Relaxed structures from a DFT study of Ti on Zr's site in ZrO2 (P21/c)

They can include metastable forms and reference structures, such as a clean host or a free molecule. Learned potentials proposed many of the starting structures, and made any amorphous part.

A periodic cell (O96TiZr47), relaxed in r2SCAN:
144
Lattice="-4.2817 -10.4501 -5.2588 4.2817 -10.4501 5.2588 -11.1779 5.2251 5.2588" pbc="T T T"
Zr -3.405 -10.214 -3.736
O -4.958 -9.131 -2.756
O -4.471 -11.793 -2.51
O -4.437 -6.657 -2.45
O -2.63 -14.791 -1.818
O -7.779 -9.57 -1.817
O -2.673 -9.483 -1.781
O -2.63 -4.359 -1.806
Zr -6.033 -10.64 -1.529
Zr -6.01 -5.486 -1.509
Zr -3.82 -13.281 -1.105
Zr -8.969 -8.061 -1.096
Ti -3.722 -8.1 -1.086
O -2.084 -17.411 -0.808
O -7.236 -12.179 -0.816
O -2.102 -12.161 -0.804
O -7.251 -6.953 -0.807
O -2.176 -6.995 -0.842
O -12.409 -6.946 -0.795
O -5.324 -9.134 -0.17
O -0.239 -19.629 -0.122
O -5.383 -14.403 -0.116
O -0.245 -14.406 -0.117
O -10.551 -9.175 -0.111
O -0.249 -9.179 -0.123
O -10.54 -3.958 -0.12
O -5.39 -3.954 -0.116
O -0.241 -3.962 -0.12
O -4.918 -11.702 0.113
O -10.074 -6.496 0.127
O -4.903 -6.488 0.127
O -3.083 -8.69 0.743
O -3.06 -13.935 0.815
O -8.197 -8.732 0.801
O -13.366 -3.496 0.809
O -8.214 -3.489 0.813
O -3.064 -3.486 0.815
Zr -1.319 -18.084 1.132
Zr -6.487 -12.841 1.099
Zr -1.334 -12.846 1.107
Zr -11.658 -7.605 1.114
Zr -6.459 -7.615 1.08
Zr -1.357 -7.62 1.096
Zr -11.638 -2.398 1.098
Zr -6.486 -2.392 1.104
Zr -1.341 -2.389 1.105
Zr -4.23 -15.458 1.541
Zr 0.902 -15.472 1.536
Zr -9.403 -10.222 1.526
Zr -4.248 -10.218 1.497
Zr 0.899 -10.226 1.526
Zr -9.396 -5.008 1.525
Zr -4.254 -5.009 1.52
Zr 0.891 -5.007 1.526
Zr -4.247 0.222 1.526
O -2.487 -16.552 1.826
O -7.683 -11.336 1.82
O -2.518 -11.312 1.802
O -7.675 -6.111 1.818
O -2.52 -6.101 1.813
O -7.681 -0.881 1.822
O -2.518 -0.87 1.812
O -12.853 -6.083 1.852
O -0.665 -14.35 2.515
O -5.817 -14.336 2.51
O -10.981 -9.1 2.513
O -5.821 -9.114 2.488
O -0.68 -9.1 2.502
O -10.985 -3.884 2.512
O -5.827 -3.882 2.512
O -0.677 -3.879 2.512
O -5.828 1.343 2.514
O -5.342 -11.795 2.739
O -0.202 -11.8 2.745
O -5.345 -6.572 2.749
O -0.195 -6.565 2.748
O -10.504 -1.349 2.748
O -5.35 -1.343 2.747
O -5.348 -17.02 2.752
O -10.511 -11.793 2.751
O -10.518 -6.562 2.758
O -8.65 -14.793 3.437
O -3.479 -14.805 3.448
O -8.649 -9.57 3.44
O 1.646 -9.577 3.444
O -3.482 -9.544 3.406
O -8.653 -4.348 3.443
O -3.497 -4.35 3.445
O -8.652 0.886 3.44
Zr -6.925 -15.897 3.734
Zr -12.086 -10.674 3.739
Zr -6.919 -10.676 3.725
Zr -1.772 -10.665 3.727
Zr -12.081 -5.44 3.743
Zr -6.922 -5.45 3.731
Zr -1.77 -5.442 3.738
Zr -12.098 -0.232 3.727
Zr -6.925 -0.218 3.734
Zr -4.674 -13.293 4.147
Zr -9.839 -13.283 4.154
Zr 0.462 -13.284 4.159
Zr -9.843 -8.063 4.157
Zr -4.684 -8.058 4.151
Zr 0.472 -8.05 4.16
Zr -9.841 -2.836 4.151
Zr -4.677 -2.83 4.154
Zr -9.847 2.389 4.158
O -8.114 -12.183 4.446
O -2.961 -12.173 4.443
O 2.194 -12.192 4.44
O -8.12 -6.96 4.451
O -2.959 -6.955 4.451
O -8.124 -1.727 4.45
O -6.261 -9.181 5.133
O -1.108 -9.18 5.139
O -6.264 -3.954 5.141
O -10.938 -11.722 5.393
O -5.783 -11.719 5.373
O -0.629 -11.718 5.375
O -10.944 -6.489 5.374
O -5.787 -6.495 5.376
O -0.626 -6.492 5.384
O -10.99 -1.275 5.363
O -5.789 -1.265 5.378
O -10.944 3.964 5.377
O -9.096 -8.724 6.077
O -3.929 -8.727 6.061
O 1.218 -8.709 6.078
O -9.097 -3.486 6.071
O -3.931 -3.494 6.07
O -9.098 1.741 6.079
Zr -7.366 -7.622 6.361
Zr -2.205 -7.617 6.364
Zr -7.362 -2.39 6.362
Zr -5.125 -10.233 6.783
Zr -5.124 -5.004 6.782
O -8.541 -11.327 7.074
O -8.554 -6.103 7.073
O -3.402 -6.113 7.082
O -8.56 -0.878 7.074
O -6.71 -9.119 7.772
O -6.701 -3.883 7.768
O -6.226 -6.576 8.004
Zr -7.8 -5.448 8.988

A periodic cell (O96TiZr47, charge -1, net moment 1 μB), relaxed in r2SCAN:
144
Lattice="-4.2817 -10.4501 -5.2588 4.2817 -10.4501 5.2588 -11.1779 5.2251 5.2588" pbc="T T T"
Zr -3.385 -10.23 -3.732
O -4.959 -9.106 -2.749
O -4.478 -11.791 -2.507
O -4.48 -6.57 -2.514
O -2.633 -14.796 -1.805
O -7.786 -9.576 -1.818
O -2.629 -9.573 -1.817
O -2.638 -4.344 -1.814
Zr -6.058 -10.665 -1.525
Zr -6.051 -5.446 -1.524
Zr -3.817 -13.275 -1.093
Zr -8.966 -8.064 -1.106
Zr -3.818 -8.059 -1.103
O -2.102 -17.421 -0.817
O -7.239 -12.186 -0.815
O -2.094 -12.175 -0.798
O -12.392 -6.959 -0.813
O -7.237 -6.969 -0.817
O -2.089 -6.963 -0.817
O -0.238 -19.635 -0.119
O -5.392 -14.407 -0.117
O -0.243 -14.41 -0.112
O -10.548 -9.181 -0.113
O -5.392 -9.179 -0.117
O -0.244 -9.184 -0.117
O -10.539 -3.951 -0.116
O -5.396 -3.961 -0.12
O -0.239 -3.958 -0.115
O -4.909 -11.717 0.128
O -10.063 -6.491 0.116
O -4.911 -6.493 0.116
O -3.073 -13.922 0.833
O -8.22 -8.715 0.818
O -3.064 -8.709 0.81
O -13.37 -3.491 0.815
O -8.212 -3.48 0.816
O -3.067 -3.485 0.816
Zr -1.351 -18.07 1.092
Zr -6.484 -12.839 1.107
Zr -1.332 -12.825 1.129
Zr -11.641 -7.616 1.103
Zr -6.483 -7.623 1.104
Zr -1.334 -7.622 1.115
Zr -11.639 -2.394 1.103
Zr -6.484 -2.364 1.078
Zr -1.346 -2.391 1.103
Zr -4.254 -15.454 1.526
Zr 0.898 -15.451 1.531
Zr -9.41 -10.231 1.531
Zr 0.873 -10.24 1.548
Zr -9.4 -4.998 1.522
Zr -4.253 -4.998 1.523
Zr 0.896 -5.005 1.531
Zr -4.274 0.209 1.498
Zr -4.222 -10.227 1.561
O -2.524 -16.55 1.811
O -7.683 -11.33 1.818
O -2.486 -11.299 1.849
O -12.834 -6.104 1.819
O -7.673 -6.098 1.808
O -2.524 -6.099 1.816
O -7.687 -0.873 1.831
O -2.521 -0.871 1.81
O -5.823 -14.329 2.51
O -0.684 -14.332 2.516
O -10.985 -9.105 2.516
O -5.834 -9.112 2.511
O -0.679 -9.101 2.509
O -10.981 -3.882 2.513
O -5.825 -3.877 2.51
O -0.676 -3.877 2.514
O -5.834 1.34 2.519
O -5.343 -17.025 2.745
O -10.508 -11.796 2.75
O -5.352 -11.793 2.749
O -0.167 -11.795 2.724
O -10.503 -6.569 2.742
O -5.347 -6.576 2.743
O -5.351 -1.339 2.745
O -0.2 -6.569 2.751
O -10.509 -1.345 2.751
O -8.649 -14.799 3.446
O -3.501 -14.808 3.449
O -8.657 -9.579 3.446
O -3.492 -9.572 3.449
O 1.662 -9.574 3.442
O -8.652 -4.351 3.443
O -3.5 -4.346 3.445
O -8.658 0.876 3.454
Zr -6.914 -15.89 3.73
Zr -12.092 -10.681 3.742
Zr -6.923 -10.671 3.735
Ti -1.788 -10.686 3.684
Zr -12.078 -5.447 3.734
Zr -6.918 -5.448 3.729
Zr -1.772 -5.447 3.735
Zr -12.092 -0.216 3.734
Zr -6.928 -0.222 3.736
Zr 0.437 -13.248 4.149
Zr -4.664 -8.087 4.147
Zr -9.841 -13.285 4.155
Zr -4.646 -13.258 4.162
Zr -9.847 -8.06 4.158
Zr 0.422 -8.101 4.154
Zr -9.843 -2.837 4.163
Zr -4.69 -2.832 4.151
Zr -9.842 2.394 4.159
O -8.116 -12.187 4.446
O 2.2 -12.192 4.439
O -8.113 -6.965 4.436
O -2.959 -6.953 4.448
O -8.117 -1.738 4.45
O -2.949 -12.159 4.452
O -6.268 -9.184 5.142
O -1.136 -9.2 5.145
O -6.264 -3.953 5.138
O -10.943 -11.723 5.377
O -5.79 -11.716 5.382
O -0.614 -11.733 5.374
O -10.936 -6.495 5.366
O -5.79 -6.485 5.376
O -0.631 -6.496 5.376
O -10.94 -1.269 5.382
O -5.788 -1.268 5.377
O -10.937 3.956 5.378
O -9.09 -8.712 6.072
O -3.949 -8.702 6.087
O 1.211 -8.725 6.068
O -9.094 -3.489 6.076
O -3.934 -3.487 6.071
O -9.091 1.739 6.079
Zr -7.359 -7.612 6.357
Zr -2.199 -7.636 6.353
Zr -7.37 -2.399 6.364
Zr -5.126 -10.228 6.788
Zr -5.114 -5.009 6.782
O -8.551 -11.324 7.071
O -8.542 -6.097 7.069
O -3.386 -6.098 7.074
O -8.55 -0.871 7.075
O -6.702 -9.103 7.773
O -6.693 -3.883 7.769
O -6.214 -6.57 8.006
Zr -7.799 -5.449 8.985

A periodic cell (O96TiZr47, charge -2, net moment 2 μB), relaxed in r2SCAN:
144
Lattice="-4.2817 -10.4501 -5.2588 4.2817 -10.4501 5.2588 -11.1779 5.2251 5.2588" pbc="T T T"
Zr -3.383 -10.23 -3.732
O -4.955 -9.107 -2.746
O -4.473 -11.788 -2.508
O -4.475 -6.573 -2.512
O -2.633 -14.8 -1.809
O -7.784 -9.575 -1.819
O -2.628 -9.578 -1.814
O -2.639 -4.347 -1.818
Zr -6.055 -10.667 -1.523
Zr -6.052 -5.448 -1.524
Zr -3.817 -13.276 -1.095
Zr -8.966 -8.067 -1.102
Zr -3.815 -8.061 -1.099
O -2.095 -17.419 -0.817
O -7.246 -12.181 -0.815
O -2.086 -12.19 -0.82
O -12.388 -6.964 -0.817
O -7.233 -6.981 -0.817
O -2.087 -6.962 -0.819
O -0.231 -19.637 -0.12
O -5.4 -14.399 -0.12
O -0.237 -14.416 -0.114
O -10.55 -9.183 -0.105
O -5.386 -9.182 -0.115
O -0.243 -9.184 -0.12
O -10.553 -3.961 -0.109
O -5.396 -3.967 -0.119
O -0.236 -3.961 -0.115
O -4.913 -11.722 0.122
O -10.06 -6.496 0.113
O -4.909 -6.496 0.117
O -3.07 -13.94 0.82
O -8.221 -8.718 0.821
O -3.056 -8.708 0.81
O -13.373 -3.484 0.822
O -8.223 -3.49 0.832
O -3.056 -3.496 0.812
Zr -1.345 -18.072 1.093
Zr -6.483 -12.839 1.106
Zr -1.334 -12.819 1.129
Zr -11.64 -7.617 1.101
Zr -6.478 -7.628 1.106
Zr -1.329 -7.618 1.12
Zr -11.636 -2.394 1.103
Zr -1.349 -2.388 1.098
Zr -6.493 -2.347 1.055
Zr -4.252 -15.454 1.525
Zr 0.897 -15.446 1.533
Zr -9.411 -10.233 1.535
Zr 0.868 -10.24 1.55
Zr -9.402 -5.002 1.522
Zr -4.256 -4.991 1.52
Zr 0.894 -5.005 1.533
Zr -4.277 0.213 1.499
Zr -4.202 -10.237 1.575
O -2.523 -16.559 1.813
O -7.685 -11.331 1.817
O -2.504 -11.332 1.81
O -12.827 -6.096 1.81
O -7.671 -6.102 1.805
O -2.525 -6.097 1.818
O -7.698 -0.868 1.835
O -2.518 -0.874 1.815
O -5.827 -14.335 2.504
O -0.694 -14.342 2.516
O -10.985 -9.104 2.517
O -5.849 -9.113 2.512
O -0.661 -9.071 2.508
O -10.984 -3.884 2.516
O -5.829 -3.874 2.508
O -0.674 -3.87 2.514
O -5.843 1.336 2.537
O -5.343 -17.033 2.744
O -5.355 -11.797 2.747
O -0.102 -11.806 2.686
O -10.502 -6.574 2.736
O -5.345 -6.577 2.742
O -5.359 -1.331 2.749
O -10.507 -11.795 2.752
O -0.197 -6.552 2.755
O -10.511 -1.344 2.752
O 1.675 -9.572 3.436
O -8.658 -4.361 3.449
O -3.503 -4.34 3.443
O -8.65 -14.801 3.452
O -3.513 -14.836 3.454
O -8.66 -9.585 3.451
O -3.503 -9.566 3.451
O -8.665 0.873 3.461
Zr -6.912 -15.89 3.727
Zr -12.091 -10.681 3.744
Zr -6.917 -10.67 3.733
Ti -1.73 -10.678 3.699
Zr -12.075 -5.449 3.733
Zr -6.915 -5.447 3.724
Zr -1.773 -5.445 3.737
Zr -12.095 -0.214 3.732
Zr -6.93 -0.22 3.737
Zr 0.425 -13.239 4.143
Zr -4.661 -8.091 4.145
Zr -4.696 -2.828 4.145
Zr -9.839 -13.283 4.157
Zr -4.64 -13.261 4.169
Zr -9.847 -8.059 4.159
Zr 0.423 -8.104 4.159
Zr -9.842 -2.84 4.162
Zr -9.844 2.396 4.159
O -8.112 -12.191 4.444
O -2.956 -12.219 4.449
O 2.212 -12.194 4.435
O -8.107 -6.972 4.428
O -2.956 -6.95 4.45
O -8.116 -1.741 4.446
O -6.271 -9.184 5.144
O -6.265 -3.949 5.134
O -1.119 -9.144 5.194
O -10.933 -6.492 5.347
O -0.563 -11.755 5.391
O -10.938 -11.723 5.378
O -5.792 -11.714 5.384
O -5.792 -6.477 5.376
O -0.626 -6.48 5.376
O -10.936 -1.269 5.382
O -5.79 -1.266 5.379
O -10.929 3.956 5.379
O -9.09 -8.705 6.073
O -3.954 -8.692 6.097
O 1.239 -8.741 6.064
O -9.091 -3.483 6.072
O -3.939 -3.481 6.07
O -9.092 1.744 6.084
Zr -7.356 -7.606 6.355
Zr -2.19 -7.639 6.355
Zr -7.372 -2.4 6.362
Zr -5.128 -10.223 6.788
Zr -5.112 -5.007 6.781
O -8.548 -11.32 7.066
O -8.522 -6.082 7.054
O -3.385 -6.086 7.072
O -8.546 -0.867 7.071
O -6.704 -9.099 7.774
O -6.686 -3.877 7.767
O -6.205 -6.57 8.006
Zr -7.798 -5.448 8.98
